Relaxed surfaces of Sr2BiRuO6 (C2/m)

Miller indices refer to the conventional cell with roughly a = 10.1 Å, b = 5.9 Å, c = 6.0 Å, beta = 124.2°. A slab's termination, or an adsorbate's site, needn't be the most stable one. Unless it was free, the lattice is the bulk crystal's, which may come from another functional.

A (110) slab (4 Bi, 24 O, 4 Ru and 8 Sr atoms), relaxed in r2SCAN with the first 18 atoms held:
40
Lattice="5.9359 0 0 -0.2959 10.1178 0 0 0 24.9245" pbc="T T F"
O 4.462 2.221 10.94
O 1.346 7.28 10.94
O 5.157 4.912 11.157
O 2.041 9.971 11.157
Sr 5.77 0.05 11.296
Sr 2.654 5.109 11.296
O 1.178 2.966 11.464
O 3.998 8.025 11.464
Bi 2.82 1.707 12.462
Bi 5.64 6.766 12.462
O 4.462 0.448 13.46
O 1.346 5.507 13.46
Sr 5.806 3.364 13.628
Sr 2.69 8.423 13.628
O 3.303 3.561 13.767
O 0.187 8.62 13.767
O 1.178 1.192 13.984
O 3.998 6.251 13.984
Bi 5.497 10.083 7.892
O 4.535 3.88 8.736
O 0.828 8.742 8.792
O 0.453 1.591 9.035
Sr 5.734 6.351 9.001
O 3.322 7.068 9.036
Sr 2.831 2.142 9.124
O 3.824 9.85 9.125
O 1.272 4.351 9.247
Ru 5.771 3.402 10.03
Ru 2.647 8.422 10.075
Ru 5.813 0.05 14.849
Ru 2.689 5.071 14.895
O 1.253 4.122 15.678
Sr 5.629 6.331 15.801
O 4.34 8.74 15.799
O 5.138 1.405 15.888
Sr 2.726 2.121 15.923
O 2.071 6.882 15.89
O 1.4 9.849 16.133
O 3.926 4.593 16.188
Bi 2.667 8.507 17.032

A (110) slab with CO added as an adsorbate (4 Bi, 1 C, 25 O, 4 Ru and 8 Sr atoms), relaxed in r2SCAN with the first 27 atoms held:
42
Lattice="5.9359 0 0 -0.2959 10.1178 0 0 0 24.9245" pbc="T T F"
Bi 5.497 10.083 6.642
O 4.535 3.88 7.486
O 0.828 8.742 7.542
O 0.453 1.591 7.785
Sr 5.734 6.351 7.751
O 3.322 7.068 7.786
Sr 2.831 2.142 7.874
O 3.824 9.85 7.875
O 1.272 4.351 7.997
Ru 5.771 3.402 8.78
Ru 2.647 8.422 8.825
O 4.462 2.221 9.69
O 1.346 7.28 9.69
O 5.157 4.912 9.907
O 2.041 9.971 9.907
Sr 5.77 0.05 10.046
Sr 2.654 5.109 10.046
O 1.178 2.966 10.214
O 3.998 8.025 10.214
Bi 2.82 1.707 11.212
Bi 5.64 6.766 11.212
O 4.462 0.448 12.21
O 1.346 5.507 12.21
Sr 5.806 3.364 12.378
Sr 2.69 8.423 12.378
O 3.303 3.561 12.517
O 0.187 8.62 12.517
O 4.072 6.195 12.656
O 1.213 1.169 13.013
Ru 2.745 5.073 13.616
Ru 5.741 0.033 13.688
O 1.299 4.159 14.441
O 4.144 8.734 14.357
Sr -0.153 6.283 14.516
O 2.204 6.85 14.621
O 5.068 1.374 14.749
Sr 2.783 2.205 14.752
O 3.989 4.617 14.916
C 0.627 9.385 15.326
O 1.826 9.891 15.491
Bi 3.107 8.106 15.972
O 0.315 8.404 16.043

A (110) slab with CO added as an adsorbate (4 Bi, 1 C, 25 O, 4 Ru and 8 Sr atoms), relaxed in r2SCAN with the first 27 atoms held:
42
Lattice="5.9359 0 0 -0.2959 10.1178 0 0 0 24.9245" pbc="T T F"
Bi 5.497 10.083 6.642
O 4.535 3.88 7.486
O 0.828 8.742 7.542
O 0.453 1.591 7.785
Sr 5.734 6.351 7.751
O 3.322 7.068 7.786
Sr 2.831 2.142 7.874
O 3.824 9.85 7.875
O 1.272 4.351 7.997
Ru 5.771 3.402 8.78
Ru 2.647 8.422 8.825
O 4.462 2.221 9.69
O 1.346 7.28 9.69
O 5.157 4.912 9.907
O 2.041 9.971 9.907
Sr 5.77 0.05 10.046
Sr 2.654 5.109 10.046
O 1.178 2.966 10.214
O 3.998 8.025 10.214
Bi 2.82 1.707 11.212
Bi 5.64 6.766 11.212
O 4.462 0.448 12.21
O 1.346 5.507 12.21
Sr 5.806 3.364 12.378
Sr 2.69 8.423 12.378
O 3.303 3.561 12.517
O 0.187 8.62 12.517
O 1.082 1.271 12.83
O 4.203 6.114 12.807
Ru 2.675 5.065 13.548
Ru 5.821 0.009 13.597
O 1.282 4.226 14.432
O 4.864 1.815 14.576
O 2.105 6.902 14.619
O 4.336 8.803 14.58
Sr 5.705 6.235 14.7
Sr 2.32 2.087 14.899
O 1.37 9.794 14.915
O 4.483 3.879 15.331
C 5.196 2.776 15.442
Bi 2.669 8.503 15.805
O 0.162 2.608 16.283

A (110) slab (4 Bi, 24 O, 4 Ru and 8 Sr atoms), relaxed in r2SCAN with the first 27 atoms held:
40
Lattice="5.9359 0 0 -0.2959 10.1178 0 0 0 24.9245" pbc="T T F"
Bi 5.497 10.083 6.642
O 4.535 3.88 7.486
O 0.828 8.742 7.542
O 0.453 1.591 7.785
Sr 5.734 6.351 7.751
O 3.322 7.068 7.786
Sr 2.831 2.142 7.874
O 3.824 9.85 7.875
O 1.272 4.351 7.997
Ru 5.771 3.402 8.78
Ru 2.647 8.422 8.825
O 4.462 2.221 9.69
O 1.346 7.28 9.69
O 5.157 4.912 9.907
O 2.041 9.971 9.907
Sr 5.77 0.05 10.046
Sr 2.654 5.109 10.046
O 1.178 2.966 10.214
O 3.998 8.025 10.214
Bi 2.82 1.707 11.212
Bi 5.64 6.766 11.212
O 4.462 0.448 12.21
O 1.346 5.507 12.21
Sr 5.806 3.364 12.378
Sr 2.69 8.423 12.378
O 3.303 3.561 12.517
O 0.187 8.62 12.517
O 1.115 1.243 12.745
O 4.038 6.225 12.657
Ru 5.806 0.05 13.599
Ru 2.707 5.077 13.629
O 1.28 4.14 14.434
Sr 5.653 6.349 14.517
O 4.361 8.715 14.544
O 2.102 6.893 14.605
O 5.111 1.369 14.674
Sr 2.725 2.124 14.67
O 1.435 9.847 14.847
O 3.959 4.613 14.91
Bi 2.686 8.508 15.773

A (111) slab (8 Bi, 48 O, 8 Ru and 16 Sr atoms), relaxed in r2SCAN with the first 32 atoms held:
80
Lattice="8.3156 0 0 -0.0524 11.5835 0 0 0 26.998" pbc="T T F"
O 2.171 3.226 11.66
O 2.145 9.018 11.66
Sr 2.291 0.026 11.939
Sr 2.265 5.818 11.939
Ru 0.264 2.936 12.014
Bi 4.422 2.936 12.014
Ru 0.238 8.728 12.014
Bi 4.396 8.728 12.014
Sr 6.58 0.055 12.09
Sr 6.553 5.847 12.09
O 6.673 2.646 12.369
O 6.647 8.438 12.369
O 0.251 4.596 13.058
O 0.224 10.388 13.058
O 4.077 1.08 13.359
O 4.051 6.872 13.359
O 0.715 1.91 13.639
O 0.689 7.702 13.639
O 4.516 4.186 13.94
O 4.489 9.978 13.94
O 6.434 0.344 14.629
O 6.408 6.136 14.629
Sr 6.528 2.935 14.908
Sr 6.502 8.727 14.908
Bi 0.37 0.054 14.984
Ru 4.528 0.054 14.984
Bi 0.344 5.846 14.984
Ru 4.502 5.846 14.984
Sr 2.501 2.965 15.059
Sr 2.475 8.756 15.059
O 2.595 5.556 15.338
O 2.569 11.348 15.338
O 0.305 2.278 8.115
O 0.279 8.07 8.115
O 4.426 4.391 8.174
O 4.4 10.183 8.174
Bi 0.238 0.396 8.897
Bi 0.212 6.187 8.897
O 6.307 0.461 9.044
Sr 6.441 3.09 8.974
O 6.281 6.252 9.044
Sr 6.415 8.881 8.974
Sr 2.292 3.247 9.13
Sr 2.266 9.038 9.13
Ru 4.435 0.083 9.264
Ru 4.409 5.875 9.264
O 2.495 0.038 9.363
O 2.469 5.83 9.363
O 4.332 1.974 9.928
O 4.306 7.765 9.928
O 8.137 4.017 10.515
O 8.111 9.809 10.515
O 0.271 1.207 10.918
O 4.562 5.035 10.921
O 0.245 6.999 10.918
O 4.536 10.827 10.921
O 4.521 1.784 16.08
O 0.204 3.747 16.077
O 4.495 7.576 16.08
O 0.178 9.538 16.077
O 4.944 4.765 16.483
O 4.918 10.557 16.483
O 0.46 1.017 17.07
O 0.434 6.809 17.07
O 2.297 2.952 17.635
O 2.271 8.744 17.635
Ru 0.357 2.907 17.734
Ru 0.331 8.699 17.734
Sr 2.474 5.536 17.868
Sr 2.448 11.327 17.868
O 6.801 2.53 17.954
Sr 6.641 5.693 18.024
O 6.775 8.322 17.954
Sr 6.615 11.484 18.024
Bi 4.554 2.595 18.101
Bi 4.528 8.387 18.101
O 0.34 4.391 18.824
O 0.314 10.183 18.824
O 4.487 0.713 18.883
O 4.461 6.505 18.883

A (110) slab (6 Bi, 36 O, 6 Ru and 12 Sr atoms), relaxed in r2SCAN with the first 22 atoms held:
60
Lattice="5.9359 0 0 -0.2959 10.1178 0 0 0 29.6867" pbc="T T F"
Bi 2.82 1.707 12.462
Bi 5.64 6.766 12.462
O 4.462 0.448 13.46
O 1.346 5.507 13.46
Sr 5.806 3.364 13.628
Sr 2.69 8.423 13.628
O 3.303 3.561 13.767
O 0.187 8.62 13.767
O 1.178 1.192 13.984
O 3.998 6.251 13.984
Ru 5.788 0.031 14.843
Ru 2.672 5.09 14.843
O 1.346 3.928 15.703
O 4.166 8.987 15.703
O 5.157 1.56 15.92
O 2.041 6.619 15.92
Sr 2.654 1.757 16.058
Sr 5.474 6.816 16.058
O 3.998 4.673 16.227
O 0.882 9.732 16.227
Bi 5.64 3.414 17.224
Bi 2.524 8.473 17.224
Bi 5.392 10.073 7.852
O 4.38 3.913 8.842
O 0.68 8.765 8.856
O 0.333 1.601 8.971
Sr 5.672 6.385 8.998
O 3.24 7.106 8.967
O 3.68 9.908 9.034
O 1.181 4.336 9.131
Sr 2.744 2.07 9.17
Ru 5.734 3.392 9.997
Ru 2.587 8.46 10.039
O 4.443 2.269 11.014
O 1.404 7.232 10.957
O 5.261 4.949 11.116
Sr 2.668 5.071 11.061
O 1.971 10.008 11.15
Sr 5.762 0.105 11.275
O 1.255 2.869 11.338
O 3.984 8.139 11.31
O 1.269 2.251 18.35
Sr 2.698 5.016 18.412
O 4.181 7.1 18.377
O 0.257 5.23 18.537
Sr 5.793 0.049 18.628
O 3.198 0.172 18.571
O 4.017 2.853 18.672
O 0.825 8.006 18.729
Ru 5.577 6.779 19.648
Ru 2.726 1.729 19.69
Sr 5.716 3.052 20.516
O 1.344 0.785 20.556
O 2.191 3.521 20.716
O 4.485 5.332 20.653
O 4.925 8.134 20.719
Sr 2.492 8.854 20.688
O 4.081 1.208 20.844
O 1.549 6.474 20.831
Bi 2.772 5.166 21.835

A (31-1) slab (8 Bi, 48 O, 8 Ru and 16 Sr atoms), relaxed in r2SCAN with the first 32 atoms held:
80
Lattice="8.3156 0 0 -0.37 11.8772 0 0 0 26.5688" pbc="T T F"
O 6.33 2.629 11.545
O 6.145 8.568 11.545
Sr 6.184 0.089 11.822
Ru -0.079 2.982 11.836
Bi 4.078 2.982 11.836
Sr 5.999 6.027 11.822
Ru -0.264 8.921 11.836
Bi 3.893 8.921 11.836
Sr 1.972 5.876 11.851
Sr 1.787 11.815 11.851
O 1.827 3.336 12.128
O 1.642 9.274 12.128
O 7.786 4.602 12.87
O 7.601 10.541 12.87
O 4.172 1.051 13.077
O 3.987 6.99 13.077
O 8.222 1.931 13.492
O 8.037 7.87 13.492
O 4.423 4.319 13.699
O 4.238 10.258 13.699
O 2.066 5.585 14.441
O 1.881 11.524 14.441
Bi 0 0 14.732
Ru 4.158 0 14.732
Sr 6.21 2.894 14.747
Sr 1.921 3.045 14.718
Bi -0.185 5.939 14.732
Ru 3.973 5.939 14.732
Sr 6.025 8.832 14.747
Sr 1.736 8.983 14.718
O 6.064 0.353 15.024
O 5.879 6.292 15.024
O 0.011 2.262 7.972
O -0.174 8.201 7.972
O 4.282 4.467 8.073
O 4.097 10.406 8.073
Bi 0.021 0.388 8.785
Bi -0.164 6.326 8.785
Sr 1.981 3.298 8.917
O 2.116 5.823 8.939
Sr 1.796 9.237 8.917
O 1.931 11.762 8.939
Sr 6.219 3.065 9.018
Sr 6.034 9.004 9.018
Ru 4.198 0.026 9.102
Ru 4.013 5.964 9.102
O 6.096 0.483 9.224
O 5.911 6.421 9.224
O 3.876 1.904 9.806
O 3.691 7.843 9.806
O -0.051 4.069 10.288
O -0.236 10.008 10.288
O 4.036 5.046 10.731
O 3.851 10.985 10.731
O 0.3 1.255 10.771
O 0.115 7.193 10.771
O 3.779 1.728 15.798
O 8.173 3.875 15.838
O 3.594 7.666 15.798
O 7.988 9.813 15.838
O 3.944 4.852 16.281
O 3.759 10.79 16.281
O 0.202 1.078 16.763
O 0.017 7.017 16.763
O 6.298 2.5 17.345
O 6.113 8.439 17.345
Ru 8.196 2.957 17.467
Ru 8.011 8.895 17.467
O 1.777 3.098 17.63
Sr 5.99 5.856 17.551
O 1.592 9.036 17.63
Sr 5.805 11.795 17.551
Sr 1.913 5.623 17.652
Sr 1.728 11.562 17.652
Bi 4.057 2.595 17.784
Bi 3.872 8.533 17.784
O 7.927 4.454 18.496
O 7.742 10.392 18.496
O 4.068 0.72 18.597
O 3.883 6.659 18.597

A (21-1) slab (6 Bi, 36 O, 6 Ru and 12 Sr atoms), relaxed in r2SCAN with the first 22 atoms held:
60
Lattice="8.3156 0 0 3.8672 9.3543 0 0 0 26.3567" pbc="T T F"
Sr 1.921 2.891 11.303
Sr 6.21 2.756 11.377
O 8.475 7.494 11.778
O 6.118 8.928 12.091
O 8.224 4.195 12.198
Bi 0 0 12.259
Ru 4.158 0 12.259
O 3.959 5.16 12.32
O 6.064 0.426 12.427
O 3.707 1.86 12.741
Sr 5.973 6.598 13.141
Sr 10.262 6.463 13.215
O 8.66 1.847 13.616
O 6.303 3.281 13.93
O 3.961 7.902 14.037
Bi 4.052 3.707 14.098
Ru 8.21 3.707 14.098
O 8.011 8.867 14.158
O 1.801 4.134 14.265
O 7.76 5.567 14.579
Sr 6.158 0.951 14.98
Sr 2.131 0.817 15.054
Sr 10.182 4.704 8.016
O 0.221 0.221 8.127
O 8.027 3.505 8.06
O 3.713 6.263 8.616
Bi 4.239 2.044 8.657
O 8.25 7.14 8.712
Ru 8.287 1.885 8.755
O 1.99 2.364 8.773
O 6.32 1.534 9.037
Sr 5.973 8.392 9.397
Sr 10.183 8.473 9.359
O 4.315 3.716 9.951
O 4.026 0.565 10.192
Bi 8.014 5.849 10.328
O 10.288 5.242 10.366
Ru 3.906 5.712 10.38
O 8.331 1.678 10.607
O 5.804 6.212 10.581
O 3.438 7.514 10.986
O 4.481 5.547 15.371
O 4.037 2.03 15.75
O 10.431 6.849 15.776
Bi 8.222 7.213 16.029
Ru 4.013 7.35 15.976
O 5.947 7.82 15.991
O 8.342 3.142 16.165
O 11.92 9.346 16.405
Sr 6.053 4.589 16.996
Sr 1.947 4.67 16.96
O 6.048 2.173 17.319
O 2.062 1.343 17.583
Ru 4.081 1.823 17.602
O 7.985 5.922 17.644
Bi 8.129 1.663 17.699
O 4.206 6.8 17.741
O 3.831 3.486 18.231
O 4.342 0.202 18.297
Sr 6.052 8.356 18.34

A (11-1) slab (6 Bi, 36 O, 6 Ru and 12 Sr atoms), relaxed in r2SCAN with the first 20 atoms held:
60
Lattice="8.2791 0 0 0.2121 8.3129 0 0 0 26.3442" pbc="T T F"
O 4.547 0.003 11.856
O 0.514 4.16 11.856
Sr 2.115 2.104 11.953
Sr 6.361 6.261 11.953
Sr 6.164 1.976 12.079
Sr 2.13 6.132 12.079
O 3.732 4.076 12.175
O 7.978 8.233 12.175
O 1.785 0.326 13.699
O 6.031 4.482 13.699
O 7.765 1.841 14.132
O 4.547 2.162 14.055
Ru 4.14 4.08 14.094
Bi 8.279 4.08 14.094
O 3.732 5.997 14.132
O 0.514 6.319 14.055
Bi 4.246 8.236 14.094
Ru 8.385 8.236 14.094
O 2.248 3.677 14.488
O 6.494 7.834 14.488
O 0.486 0.03 7.724
O 4.738 4.181 7.724
O 8.083 4.122 7.969
O 4.044 8.272 7.97
Sr 2.161 1.95 8.058
Sr 6.387 2.363 8.053
Sr 6.404 6.109 8.059
Sr 2.344 6.518 8.055
O 6.075 0.392 9.481
O 2.043 4.55 9.484
Bi 8.272 0.013 9.87
O 3.746 1.891 9.943
O 0.581 2.218 9.88
Ru 0.145 4.144 9.888
Bi 4.24 4.168 9.869
O 7.992 6.049 9.943
O 4.826 6.373 9.882
Ru 4.389 8.298 9.888
O 6.539 3.667 10.212
O 2.504 7.824 10.212
O 4.509 4.114 16.147
O 0.476 8.27 16.147
Sr 6.127 1.965 16.219
O 7.685 4.035 16.177
Sr 2.094 6.122 16.219
O 3.652 8.191 16.177
Sr 1.917 1.918 16.334
Sr 6.163 6.075 16.334
O 1.877 4.044 17.688
O 6.123 8.201 17.688
O 4.077 1.849 17.836
O 8.323 6.005 17.836
O 8.188 2.156 17.952
Ru 8.181 4.063 17.967
O 4.155 6.313 17.953
Ru 4.148 8.22 17.967
Bi 4.052 4.022 18.291
Bi 8.297 8.178 18.291
O 2.155 0.003 18.485
O 6.4 4.159 18.486

A (310) slab (10 Bi, 60 O, 10 Ru and 20 Sr atoms, net moment 1 μB), relaxed in r2SCAN with the first 38 atoms held:
100
Lattice="5.9359 0 0 -0.2959 19.331 0 0 0 28.3586" pbc="T T F"
O 4.462 5.6 11.862
O 1.346 15.265 11.862
Sr 2.986 0.867 12.272
Sr -0.13 10.533 12.272
O 0.483 0.97 12.489
O 3.303 10.636 12.489
O 1.178 5.99 12.685
O 3.998 15.655 12.685
Bi 2.82 4.402 12.933
Bi 5.64 14.068 12.933
O 4.462 2.815 13.181
O 1.346 12.48 13.181
O 5.157 7.834 13.377
O 2.041 17.5 13.377
Sr 2.654 7.937 13.594
Sr 5.474 17.603 13.594
O 1.178 3.205 14.004
O 3.998 12.87 14.004
Ru 5.788 1.771 14.179
Ru 2.672 11.436 14.179
O 4.462 0.337 14.355
O 1.346 10.002 14.355
Sr 5.806 5.269 14.764
Sr 2.69 14.935 14.764
O 3.303 5.373 14.982
O 0.187 15.038 14.982
O 1.178 0.726 15.178
O 3.998 10.392 15.178
Bi 5.64 8.804 15.426
Bi 2.524 18.47 15.426
O 1.346 7.217 15.674
O 4.166 16.883 15.674
O 5.157 2.571 15.869
O 2.041 12.236 15.869
Sr 2.654 2.674 16.087
Sr 5.474 12.34 16.087
O 3.998 7.607 16.496
O 0.882 17.272 16.496
O 5.276 12.481 7.729
O 1.512 16.386 7.737
Bi 2.588 14.751 8.123
O 2.176 1.491 8.194
Sr 2.589 18.372 8.403
O 2.57 8.269 8.629
O 4.927 18.182 8.686
O 3.899 4.117 8.762
Sr 0.179 8.344 8.806
Ru 3.013 2.65 9.204
Ru 0.013 12.205 9.277
O 1.032 13.971 9.257
O 5.16 10.42 9.567
O 1.667 11.498 9.602
Sr -0.142 16.072 9.712
Sr 2.92 6.196 9.874
O 0.435 6.164 10.031
O 3.35 15.605 9.972
Bi 3.1 9.669 10.136
Bi 5.846 0.017 10.278
O 4.254 1.672 10.264
O 1.509 17.835 10.62
O 4.442 7.995 10.699
O 2.19 3.113 10.845
O 5.119 12.771 10.839
Sr 5.736 3.636 11.085
Sr 2.696 13.22 11.218
O 1.183 8.456 11.408
O 4.189 18.152 11.488
Ru -0.104 7.034 11.669
Ru 2.689 16.682 11.664
Ru 2.662 6.177 16.706
Ru 5.446 15.848 16.717
O 1.234 4.766 16.891
O 4.092 14.343 16.877
Sr 2.655 9.733 17.131
Sr 5.427 19.214 17.2
O 3.284 0.501 17.429
O 0.259 10.104 17.447
O 4.012 5.075 17.655
O 0.831 14.817 17.781
Bi 5.715 3.584 18.164
O 4.086 11.424 18.169
Bi 2.551 13.43 18.186
O 4.814 16.699 18.231
O 2.185 6.969 18.359
O 1.859 2.561 18.524
Sr 5.656 7.051 18.514
Sr 2.297 16.954 18.916
Ru 5.536 10.739 19.136
Ru 2.95 1.099 19.175
O 0.977 19.254 19.218
Sr 2.595 4.677 19.601
O 0.193 4.976 19.669
O 3.047 14.725 19.721
O 0.389 12.167 19.804
O 3.776 18.881 19.844
O 4.064 2.331 19.887
O 5.277 9.174 19.902
Sr 5.434 14.84 19.902
O 0.31 16.917 20.754
Bi -0.287 18.831 20.886

A (021) slab (10 Bi, 60 O, 10 Ru and 20 Sr atoms), relaxed in r2SCAN with the first 38 atoms held:
100
Lattice="10.0133 0 0 3.3264 11.4079 0 0 0 27.9191" pbc="T T F"
Sr 6.657 4.113 12.031
Sr 8.321 9.817 12.031
O 0.549 0.799 12.206
O 2.212 6.503 12.206
O 2.145 3.728 12.259
O 3.809 9.432 12.259
O 5.555 0.886 12.352
O 7.219 6.59 12.352
Bi 10.013 2.973 12.708
Bi 11.676 8.677 12.708
O 4.458 5.06 13.063
O 6.121 10.764 13.063
O 7.868 2.218 13.156
O 9.465 5.147 13.209
O 9.531 7.922 13.156
O 11.128 10.851 13.209
Sr 3.356 1.833 13.384
Sr 5.019 7.537 13.384
Ru 6.678 0.864 13.96
Ru 8.342 6.568 13.96
Sr 1.651 5.599 14.535
Sr 3.314 11.303 14.535
O 5.555 2.286 14.71
O 7.219 7.989 14.71
O 7.152 5.214 14.763
O 8.815 10.918 14.763
O 10.562 2.372 14.856
O 12.225 8.076 14.856
Bi 5.007 4.459 15.211
Bi 6.67 10.163 15.211
O 7.801 0.843 15.567
O 9.465 6.547 15.567
O 2.795 0.929 15.713
O 2.861 3.704 15.66
O 4.458 6.633 15.713
O 4.524 9.408 15.66
Sr 8.362 3.319 15.888
Sr 10.026 9.023 15.888
O 8.274 3.62 7.403
Bi 9.533 0.052 7.951
O 11.234 8.459 8.175
O 3.849 2.534 8.323
O 5.366 7.725 8.393
Sr 6.163 10.033 8.479
Sr 4.746 4.793 8.589
O 8.52 10.311 8.66
O 11.022 11.141 8.679
O 9.618 1.804 8.999
Ru 8.258 3.421 9.094
Ru 10.019 9.374 9.056
O 7.007 4.933 9.535
O 3.896 10.511 9.603
Sr 1.744 2.84 9.676
Sr 3.319 8.028 9.657
Bi 4.855 1.521 9.826
O 2.443 5.255 9.774
O 8.892 7.908 9.755
O 7.014 2.394 10.015
Bi 6.781 7.101 9.996
O 9.497 3.988 10.373
O 2.777 0.668 10.497
O 4.428 3.503 10.838
O 4.65 6.336 10.801
O 6.157 9.359 10.807
O 10.642 9.584 10.807
Sr 8.259 0.511 11.023
Sr 10.073 6.209 10.981
Ru 3.357 5.056 11.455
Ru 5.005 10.751 11.452
Ru 1.649 2.377 16.464
Ru 3.328 8.089 16.468
Sr 4.947 1.223 16.938
Sr 6.759 6.921 16.897
O 0.356 1.096 17.118
O 10.592 3.929 17.081
O 7.704 9.254 17.112
O 12.189 9.481 17.112
O 2.228 6.764 17.421
O 5.522 3.444 17.546
Bi 8.239 0.332 17.921
O 8.005 5.038 17.905
O 2.563 2.178 18.145
Bi 10.164 5.911 18.093
Sr 3.262 4.592 18.243
O 9.456 10.928 18.157
O 4.436 8.328 18.316
Sr 5.013 10.81 18.261
O 8.012 2.499 18.385
Ru 6.761 4.011 18.825
O 5.401 5.628 18.919
Ru 8.326 9.467 18.861
O 7.32 7.702 19.243
Sr 10.274 2.639 19.33
O 9.824 8.528 19.261
Sr 12.181 8.808 19.44
O 12.979 11.115 19.526
O 11.17 4.899 19.596
O 7.114 10.388 19.739
Bi 5.483 7.379 19.969
O 6.743 3.812 20.516

A (31-2) slab (10 Bi, 60 O, 10 Ru and 20 Sr atoms), relaxed in r2SCAN with the first 34 atoms held:
100
Lattice="10.1222 0 0 3.5946 11.3263 0 0 0 27.8738" pbc="T T F"
Sr 6.653 3.96 12.003
Sr 8.45 9.623 12.003
O 5.292 0.817 12.084
O 0.984 1.418 12.12
O 7.089 6.481 12.084
O 2.781 7.081 12.12
Bi 3.248 4.904 12.69
Bi 5.045 10.568 12.69
O 3.714 2.728 13.259
O 9.528 3.328 13.295
O 5.511 8.391 13.259
O 11.326 8.991 13.295
Sr 8.167 0.186 13.376
Sr 9.964 5.849 13.376
O 3.289 0.048 13.847
O 5.087 5.711 13.847
Ru 4.836 1.27 13.937
Ru 6.633 6.933 13.937
O 6.383 2.492 14.026
O 8.18 8.155 14.026
Sr 1.505 2.354 14.498
Sr 3.303 8.017 14.498
O 1.941 4.875 14.579
O 7.756 5.475 14.615
O 3.738 10.538 14.579
O 9.553 11.138 14.615
Bi 8.222 3.299 15.184
Bi 10.019 8.962 15.184
O 8.688 1.123 15.754
O 4.381 1.723 15.79
O 10.485 6.786 15.754
O 6.178 7.386 15.79
Sr 4.816 4.244 15.871
Sr 6.614 9.907 15.871
Bi 1.803 2.441 7.908
O 8.184 10.673 8.094
O 8.039 0.858 8.418
O 9.815 6.481 8.444
O 3.954 6.007 8.529
Sr 10.086 8.928 8.535
Sr 8.206 3.338 8.562
O 6.589 5.312 8.637
O 2.126 0.634 8.746
O 5.263 9.31 8.756
O 3.192 3.455 9.043
Ru 4.946 4.595 9.07
Ru 6.779 10.2 9.071
O 10.445 2.613 9.388
Sr 13.535 11.173 9.53
Sr 11.793 5.767 9.615
O 12.299 8.207 9.625
O 6.018 2.963 9.682
O 7.879 8.649 9.735
Bi 6.615 0.849 9.978
Bi 8.347 6.531 9.99
Sr 4.803 7.611 10.627
O 8.825 4.287 10.805
O 10.656 10.01 10.765
O 4.69 5.009 10.875
O 6.608 10.703 10.864
Sr 3.244 1.828 10.989
O 8.387 1.609 11.216
O 10.196 7.307 11.271
Ru 9.968 2.897 11.438
Ru 11.758 8.547 11.401
O 1.345 4.109 11.567
O 3.222 9.767 11.559
O 10.124 4.094 16.307
O 11.842 9.763 16.315
Ru 11.623 5.306 16.436
Ru 13.428 10.983 16.472
O 1.274 0.896 16.603
O 3.082 6.594 16.657
Sr 8.225 6.376 16.885
O 6.779 3.193 16.999
O 8.456 8.827 17.01
O 2.644 3.916 17.07
O 4.407 9.519 17.109
Sr 6.666 0.593 17.247
Bi 3.121 1.673 17.884
Bi 4.854 7.354 17.896
O 7.185 10.881 18.138
O 5.452 5.24 18.191
O 12.887 11.323 18.248
Sr 9.798 2.436 18.259
Sr 11.651 8.358 18.344
O 11.146 5.59 18.485
Ru 6.524 3.609 18.803
O 8.277 4.75 18.829
Ru 8.285 9.33 18.803
O 9.344 7.57 19.129
O 9.801 10.22 19.118
O 4.88 2.892 19.236
O 7.516 2.198 19.346
Sr 3.263 4.865 19.312
Sr 4.978 10.601 19.339
O 1.653 1.722 19.429
O 3.43 7.346 19.456
O 6.879 8.856 19.779
Bi 9.666 5.762 19.966
